Relaxed structures from a DFT study of SiH3OC(CH3)(CHC(CH3)(O)) adsorbed on Rh(111)

They can include metastable forms and reference structures, such as a clean host or a free molecule. Learned potentials proposed many of the starting structures, and made any amorphous part.

A slab (C5H10O2Rh64Si), relaxed in rev-vdW-DF2 with the first 32 atoms held:
82
Lattice="10.7803 0 0 -5.3901 9.336 0 0 0 27.5" pbc="T T F"
Rh 0 1.556 6
Rh 2.695 1.556 6
Rh 5.39 1.556 6
Rh 8.085 1.556 6
Rh -1.347 3.89 6
Rh 1.347 3.89 6
Rh 4.043 3.89 6
Rh 6.738 3.89 6
Rh -2.695 6.224 6
Rh 0 6.224 6
Rh 2.695 6.224 6
Rh 5.39 6.224 6
Rh -4.043 8.558 6
Rh -1.348 8.558 6
Rh 1.348 8.558 6
Rh 4.043 8.558 6
Rh 1.347 0.778 8.2
Rh 4.043 0.778 8.2
Rh 6.738 0.778 8.2
Rh 9.433 0.778 8.2
Rh 0 3.112 8.2
Rh 2.695 3.112 8.2
Rh 5.39 3.112 8.2
Rh 8.085 3.112 8.2
Rh -1.347 5.446 8.2
Rh 1.347 5.446 8.2
Rh 4.043 5.446 8.2
Rh 6.738 5.446 8.2
Rh -2.695 7.78 8.2
Rh 0 7.78 8.2
Rh 2.695 7.78 8.2
Rh 5.39 7.78 8.2
Rh -0.001 0.004 10.356
Rh -1.342 2.347 10.357
Rh 1.346 2.339 10.358
Rh 4.032 2.348 10.362
Rh 6.731 2.335 10.352
Rh -2.692 4.674 10.366
Rh 0.01 4.678 10.377
Rh 2.692 4.685 10.386
Rh 5.38 4.673 10.357
Rh -1.356 7.002 10.36
Rh 1.37 6.98 10.407
Rh 4.04 6.996 10.368
Rh 6.726 6.992 10.377
Rh -2.723 9.324 10.4
Rh 0.002 9.327 10.365
Rh 2.714 9.321 10.389
Rh 2.7 1.544 12.545
Rh -0.016 1.603 12.517
Rh 5.392 1.562 12.522
Rh 8.071 1.581 12.511
Rh 4.074 3.878 12.542
Rh 6.715 3.874 12.545
Rh -2.69 6.256 12.55
Rh -1.364 8.569 12.532
Rh 1.318 8.602 12.531
Rh 4.043 8.628 12.535
Rh -1.345 3.886 12.584
Rh 1.347 3.894 12.618
Rh 5.399 6.209 12.579
Rh -0.025 6.282 12.599
Rh -4.066 8.594 12.593
Rh 2.699 6.312 12.758
H 8.069 4.649 13.518
H 2.658 3.113 13.562
O 5.228 8.246 14.289
Si 0.577 5.045 14.47
C 5.237 6.906 14.571
C 3.971 6.161 14.671
C 2.636 6.675 14.879
H 4.106 5.128 15.009
H 1.368 8.421 15.01
H 3.125 8.792 15.125
H -3.47 6.898 15.17
C 2.349 8.065 15.387
H -0.285 4.448 15.541
O 1.74 5.771 15.457
C 6.345 6.492 15.51
H 6.422 5.398 15.578
H 6.133 6.898 16.515
H 2.26 8.007 16.487

A slab (C5H10O2Rh64Si), relaxed in rev-vdW-DF2 with the first 32 atoms held:
82
Lattice="10.7803 0 0 -5.3901 9.336 0 0 0 27.5" pbc="T T F"
Rh 0 1.556 6
Rh 2.695 1.556 6
Rh 5.39 1.556 6
Rh 8.085 1.556 6
Rh -1.347 3.89 6
Rh 1.347 3.89 6
Rh 4.043 3.89 6
Rh 6.738 3.89 6
Rh -2.695 6.224 6
Rh 0 6.224 6
Rh 2.695 6.224 6
Rh 5.39 6.224 6
Rh -4.043 8.558 6
Rh -1.348 8.558 6
Rh 1.348 8.558 6
Rh 4.043 8.558 6
Rh 1.347 0.778 8.2
Rh 4.043 0.778 8.2
Rh 6.738 0.778 8.2
Rh 9.433 0.778 8.2
Rh 0 3.112 8.2
Rh 2.695 3.112 8.2
Rh 5.39 3.112 8.2
Rh 8.085 3.112 8.2
Rh -1.347 5.446 8.2
Rh 1.347 5.446 8.2
Rh 4.043 5.446 8.2
Rh 6.738 5.446 8.2
Rh -2.695 7.78 8.2
Rh 0 7.78 8.2
Rh 2.695 7.78 8.2
Rh 5.39 7.78 8.2
Rh 8.082 0.003 10.36
Rh -1.34 2.335 10.358
Rh 1.362 2.325 10.389
Rh 4.018 2.317 10.4
Rh 6.721 2.334 10.358
Rh -2.702 4.683 10.366
Rh -0.003 4.687 10.395
Rh 2.688 4.667 10.365
Rh 5.381 4.669 10.361
Rh -4.045 7.01 10.358
Rh -1.36 7.007 10.356
Rh 1.335 7.003 10.371
Rh 4.037 7.006 10.36
Rh -5.367 9.328 10.379
Rh -2.702 9.329 10.37
Rh -0.028 9.326 10.386
Rh -0.04 1.581 12.524
Rh 5.407 1.579 12.524
Rh 8.076 1.568 12.525
Rh -1.369 3.886 12.526
Rh 1.338 3.906 12.536
Rh 4.04 3.908 12.531
Rh 6.727 3.889 12.527
Rh -2.739 6.184 12.511
Rh 2.701 6.228 12.527
Rh 5.363 6.232 12.524
Rh 1.388 8.579 12.512
Rh 4.034 8.561 12.526
Rh 2.679 1.574 12.621
Rh -0.005 6.226 12.582
Rh -4.062 8.585 12.627
Rh -1.286 8.551 12.614
C -2.541 8.026 14.505
O 2.31 1.058 14.573
C -1.093 8.144 14.634
O -0.401 6.876 14.724
H -2.959 7.025 14.72
C -3.511 9.129 14.658
H 0.641 9.245 15.262
H -0.094 0.283 15.375
H 4.485 0.812 15.392
H -1.841 4.812 15.476
C -0.428 9.168 15.514
H 5.723 7.889 15.558
C -4.67 8.917 15.609
H 0.586 4.853 15.882
Si -0.666 5.647 15.862
H -0.513 8.862 16.574
H -4.325 9.117 16.64
H -0.927 6.324 17.168

A slab (C5H10O2Rh64Si), relaxed in rev-vdW-DF2 with the first 32 atoms held:
82
Lattice="10.7803 0 0 -5.3901 9.336 0 0 0 27.5" pbc="T T F"
Rh 0 1.556 6
Rh 2.695 1.556 6
Rh 5.39 1.556 6
Rh 8.085 1.556 6
Rh -1.347 3.89 6
Rh 1.347 3.89 6
Rh 4.043 3.89 6
Rh 6.738 3.89 6
Rh -2.695 6.224 6
Rh 0 6.224 6
Rh 2.695 6.224 6
Rh 5.39 6.224 6
Rh -4.043 8.558 6
Rh -1.348 8.558 6
Rh 1.348 8.558 6
Rh 4.043 8.558 6
Rh 1.347 0.778 8.2
Rh 4.043 0.778 8.2
Rh 6.738 0.778 8.2
Rh 9.433 0.778 8.2
Rh 0 3.112 8.2
Rh 2.695 3.112 8.2
Rh 5.39 3.112 8.2
Rh 8.085 3.112 8.2
Rh -1.347 5.446 8.2
Rh 1.347 5.446 8.2
Rh 4.043 5.446 8.2
Rh 6.738 5.446 8.2
Rh -2.695 7.78 8.2
Rh 0 7.78 8.2
Rh 2.695 7.78 8.2
Rh 5.39 7.78 8.2
Rh 2.689 0.003 10.365
Rh 5.387 0.004 10.363
Rh 8.08 0.012 10.381
Rh 10.773 0.004 10.363
Rh 1.338 2.337 10.364
Rh 4.041 2.336 10.364
Rh 6.742 2.33 10.388
Rh 9.416 2.329 10.388
Rh -0.008 4.668 10.364
Rh 2.69 4.669 10.364
Rh 5.388 4.667 10.364
Rh 8.08 4.669 10.362
Rh -1.354 7.005 10.366
Rh 1.343 7.006 10.362
Rh 4.035 7.006 10.363
Rh 6.732 7.005 10.365
Rh 0.012 1.56 12.527
Rh 2.687 1.561 12.531
Rh 5.362 1.56 12.528
Rh -1.345 3.909 12.523
Rh 1.342 3.896 12.533
Rh 4.03 3.897 12.534
Rh 6.716 3.912 12.526
Rh -2.703 6.235 12.53
Rh -0.008 6.228 12.534
Rh 2.686 6.226 12.531
Rh 5.381 6.227 12.532
Rh 1.327 8.548 12.518
Rh 4.049 8.544 12.521
Rh -4.048 8.562 12.534
Rh -1.358 8.561 12.533
Rh 8.079 1.569 12.638
O 8.073 1.221 14.696
H 7.169 3.74 15.103
H -1.846 3.76 15.111
H 1.865 8.28 15.523
H 3.614 8.332 15.507
C 8.07 1.918 15.749
C 8.053 3.408 15.685
C 2.749 8.2 16.177
H 2.783 7.205 16.634
H 8.044 3.883 16.674
C 8.086 1.27 17.033
C 2.727 9.249 17.233
H 8.076 1.931 17.901
O 2.743 8.737 18.485
Si 8.12 0.229 19.949
H 6.882 1.049 20.061
H 9.32 1.103 20.053
H 2.757 8.488 20.966

A slab (C5H10O2Rh64Si), relaxed in rev-vdW-DF2 with the first 32 atoms held:
82
Lattice="10.7803 0 0 -5.3901 9.336 0 0 0 27.5" pbc="T T F"
Rh 0 1.556 6
Rh 2.695 1.556 6
Rh 5.39 1.556 6
Rh 8.085 1.556 6
Rh -1.347 3.89 6
Rh 1.347 3.89 6
Rh 4.043 3.89 6
Rh 6.738 3.89 6
Rh -2.695 6.224 6
Rh 0 6.224 6
Rh 2.695 6.224 6
Rh 5.39 6.224 6
Rh -4.043 8.558 6
Rh -1.348 8.558 6
Rh 1.348 8.558 6
Rh 4.043 8.558 6
Rh 1.347 0.778 8.2
Rh 4.043 0.778 8.2
Rh 6.738 0.778 8.2
Rh 9.433 0.778 8.2
Rh 0 3.112 8.2
Rh 2.695 3.112 8.2
Rh 5.39 3.112 8.2
Rh 8.085 3.112 8.2
Rh -1.347 5.446 8.2
Rh 1.347 5.446 8.2
Rh 4.043 5.446 8.2
Rh 6.738 5.446 8.2
Rh -2.695 7.78 8.2
Rh 0 7.78 8.2
Rh 2.695 7.78 8.2
Rh 5.39 7.78 8.2
Rh 2.688 0 10.351
Rh 5.382 0 10.36
Rh 8.076 0.001 10.353
Rh 1.341 2.336 10.354
Rh 4.042 2.341 10.359
Rh 9.422 2.342 10.351
Rh 6.736 2.358 10.389
Rh -0.018 4.671 10.36
Rh 2.694 4.67 10.359
Rh 5.396 4.672 10.377
Rh 8.065 4.675 10.412
Rh -4.036 6.994 10.382
Rh -1.372 6.994 10.379
Rh 1.318 6.992 10.387
Rh 4.045 6.996 10.361
Rh 5.384 9.332 10.354
Rh -0.002 1.549 12.52
Rh 5.379 1.548 12.52
Rh 8.093 1.523 12.514
Rh 2.684 1.567 12.519
Rh -1.315 3.857 12.505
Rh 1.348 3.881 12.517
Rh 4.014 3.894 12.523
Rh 2.692 6.227 12.528
Rh 5.352 6.256 12.522
Rh -4.068 8.591 12.516
Rh -1.349 8.598 12.504
Rh 1.349 8.562 12.525
Rh 4.028 8.563 12.526
Rh 0.007 6.218 12.564
Rh 6.734 3.849 12.697
Rh -2.7 6.285 12.739
O 6.214 3.801 14.742
C -3.19 5.721 14.743
C 7.437 4.25 14.793
O -0.737 5.948 14.811
C -2.018 6.546 14.764
H 6.662 6.235 15.026
H -1.333 8.6 15.003
H -1.279 3.565 15.097
H 8.227 2.312 15.274
H -3.076 8.349 15.294
C 8.477 3.368 15.445
C -2.081 7.9 15.422
H 1.513 5.177 15.61
H 1.064 7.598 15.792
Si 0.511 6.224 15.929
H 8.446 3.566 16.534
H -1.883 7.8 16.507
H -0.07 6.032 17.293

A slab (C5H10O2Rh64Si), relaxed in rev-vdW-DF2 with the first 32 atoms held:
82
Lattice="10.7803 0 0 -5.3901 9.336 0 0 0 27.5" pbc="T T F"
Rh 0 1.556 6
Rh 2.695 1.556 6
Rh 5.39 1.556 6
Rh 8.085 1.556 6
Rh -1.347 3.89 6
Rh 1.347 3.89 6
Rh 4.043 3.89 6
Rh 6.738 3.89 6
Rh -2.695 6.224 6
Rh 0 6.224 6
Rh 2.695 6.224 6
Rh 5.39 6.224 6
Rh -4.043 8.558 6
Rh -1.348 8.558 6
Rh 1.348 8.558 6
Rh 4.043 8.558 6
Rh 1.347 0.778 8.2
Rh 4.043 0.778 8.2
Rh 6.738 0.778 8.2
Rh 9.433 0.778 8.2
Rh 0 3.112 8.2
Rh 2.695 3.112 8.2
Rh 5.39 3.112 8.2
Rh 8.085 3.112 8.2
Rh -1.347 5.446 8.2
Rh 1.347 5.446 8.2
Rh 4.043 5.446 8.2
Rh 6.738 5.446 8.2
Rh -2.695 7.78 8.2
Rh 0 7.78 8.2
Rh 2.695 7.78 8.2
Rh 5.39 7.78 8.2
Rh -0.005 0.012 10.383
Rh 2.686 0.004 10.364
Rh 5.383 0.003 10.365
Rh 8.082 0.004 10.361
Rh -1.346 2.333 10.383
Rh 1.328 2.329 10.391
Rh 4.033 2.338 10.363
Rh 6.735 2.337 10.362
Rh -0.006 4.668 10.364
Rh 2.688 4.668 10.363
Rh 5.384 4.671 10.363
Rh 8.082 4.668 10.365
Rh -1.353 7.005 10.367
Rh 1.341 7.005 10.365
Rh 4.038 7.006 10.363
Rh 6.73 7.007 10.365
Rh 2.709 1.556 12.525
Rh 5.382 1.561 12.531
Rh 8.054 1.562 12.52
Rh -1.365 3.914 12.53
Rh 1.344 3.912 12.523
Rh 4.037 3.897 12.53
Rh 6.725 3.896 12.533
Rh -2.705 6.228 12.532
Rh -0.008 6.232 12.534
Rh 2.687 6.228 12.534
Rh 5.381 6.225 12.533
Rh -4.039 8.543 12.527
Rh 4.026 8.546 12.518
Rh -1.352 8.56 12.536
Rh 1.337 8.56 12.531
Rh 0.001 1.564 12.636
O -0.311 1.359 14.695
H 2.362 1.665 15.083
H 1.566 3.238 15.166
H 3.51 8.79 15.434
H 8.11 1.011 15.562
C 1.667 2.274 15.699
C 0.34 1.593 15.751
C 8.429 0.141 16.159
H 2.165 8.992 16.608
H 2.108 2.438 16.69
C -0.193 1.193 17.026
C 9.395 0.541 17.216
H 0.423 1.43 17.895
O 8.992 0.192 18.459
Si 9.797 0.424 19.918
H -5.056 9.068 19.89
H -0.79 1.878 20.17
H 3.499 9.156 20.922
